Relaxed structures from a DFT study of the reaction Ni(iPr-amd)2* → Ni(CH3CH(CH3)NC(CH2)NCH(CH3)CH3)(iPr-amd)* + H* on Ni/Si-terminated NiSi(111) precovered with 2.6 H per nm²

They can include metastable forms and reference structures, such as a clean host or a free molecule. Learned potentials proposed many of the starting structures, and made any amorphous part.

A slab (H4Ni56Si64), relaxed in rev-vdW-DF2 with the first 68 atoms held:
124
Lattice="12.7812 0 0 -2.3901 12.0786 0 0 0 27.5" pbc="T T F"
Si 12.391 1.375 6
Si 5.402 4.395 6
Si 11.195 7.415 6
Si 4.207 10.434 6
Ni 7.761 0.351 6.214
Ni 0.773 3.371 6.214
Ni 6.566 6.391 6.214
Ni -0.422 9.41 6.214
Si 2.795 2.331 6.349
Si 8.588 5.351 6.349
Si 1.6 8.37 6.349
Si 7.393 11.39 6.349
Si 8.068 2.721 6.425
Si 1.08 5.741 6.425
Si 6.873 8.76 6.425
Si -0.115 11.78 6.425
Ni 10.09 1.681 6.56
Ni 3.102 4.701 6.56
Ni 8.895 7.721 6.56
Ni 1.907 10.74 6.56
Si 5.46 0.657 6.774
Si 11.253 3.677 6.774
Si 4.265 6.697 6.774
Si 10.058 9.716 6.774
Ni 4.741 2.824 7.511
Ni 10.534 5.844 7.511
Ni 3.546 8.863 7.511
Ni 9.339 11.883 7.511
Ni 1.213 1.257 7.78
Ni 7.007 4.277 7.78
Ni 0.018 7.296 7.78
Ni 5.811 10.316 7.78
Si 7.483 0.404 8.517
Si 0.494 3.424 8.517
Si 6.288 6.443 8.517
Si -0.701 9.463 8.517
Ni 8.646 2.4 8.731
Ni 1.658 5.42 8.731
Ni 7.451 8.439 8.731
Ni 0.463 11.459 8.731
Si 10.668 1.36 8.866
Si 3.16 1.75 8.942
Si 3.68 4.379 8.866
Si 8.953 4.77 8.942
Si 9.473 7.399 8.866
Si 1.965 7.789 8.942
Si 2.485 10.419 8.866
Si 7.758 10.809 8.942
Ni 5.182 0.71 9.077
Ni 10.975 3.73 9.077
Ni 3.987 6.749 9.077
Ni 9.78 9.769 9.077
Si 6.345 2.706 9.291
Si -0.643 5.725 9.291
Si 5.15 8.745 9.291
Si -1.838 11.765 9.291
Ni -0.167 1.853 10.028
Ni 5.627 4.873 10.028
Ni -1.362 7.892 10.028
Ni 4.432 10.912 10.028
Ni 9.087 0.286 10.296
Ni 2.099 3.305 10.296
Ni 7.892 6.325 10.296
Ni 0.903 9.345 10.296
Si 8.368 2.453 11.033
Si 1.38 5.472 11.033
Si 7.173 8.492 11.033
Si 0.185 11.512 11.033
Ni 3.732 1.419 11.218
Ni 9.534 4.445 11.206
Ni 2.527 7.481 11.249
Ni 8.317 10.512 11.268
Si 5.761 0.373 11.419
Si 11.57 3.409 11.413
Si 4.533 6.404 11.432
Si 10.332 9.43 11.428
Si 11.031 0.79 11.456
Si 4.023 3.789 11.485
Si 9.816 6.824 11.5
Ni 4.846 8.776 11.541
Si 2.846 9.84 11.456
Ni 6.063 2.746 11.582
Ni -0.931 5.775 11.592
Ni -2.119 11.807 11.587
Si 1.434 1.744 11.801
Si 7.249 4.745 11.776
Si 0.249 7.756 11.765
Si 6.026 10.779 11.769
Ni 7.69 0.911 12.59
Ni 0.713 3.928 12.592
Ni 6.421 6.934 12.644
Ni -0.494 9.939 12.576
Ni 9.962 2.363 12.807
Ni 1.758 11.376 12.814
Ni 2.969 5.361 12.874
Ni 8.713 8.396 12.866
Si 3.412 1.33 13.585
Si 9.206 4.394 13.602
Ni 11.514 0.469 13.674
Ni 4.513 3.44 13.693
H 1.61 4.869 13.672
Ni 10.254 6.525 13.741
Si 2.208 7.444 13.652
Ni 3.349 9.511 13.677
Si 7.97 10.483 13.663
Si 5.393 8.568 13.839
Ni 6.861 4.6 13.948
Ni -0.165 7.613 13.921
Ni 5.643 10.783 13.947
Ni 1.069 1.612 13.994
Si 6.454 2.346 13.967
Si 11.894 2.819 14.012
Si -0.669 5.339 13.996
Si 10.687 8.878 14.001
Si -1.73 11.408 13.96
Si 3.667 11.901 14.003
Si 4.88 5.736 14.138
Si 9.299 0.667 14.282
Si 8.053 6.542 14.269
Si 1.103 9.629 14.262
Si 2.402 3.409 14.537
H 4.655 6.325 15.505
H 9.058 1.016 15.726
H 0.842 9.925 15.714
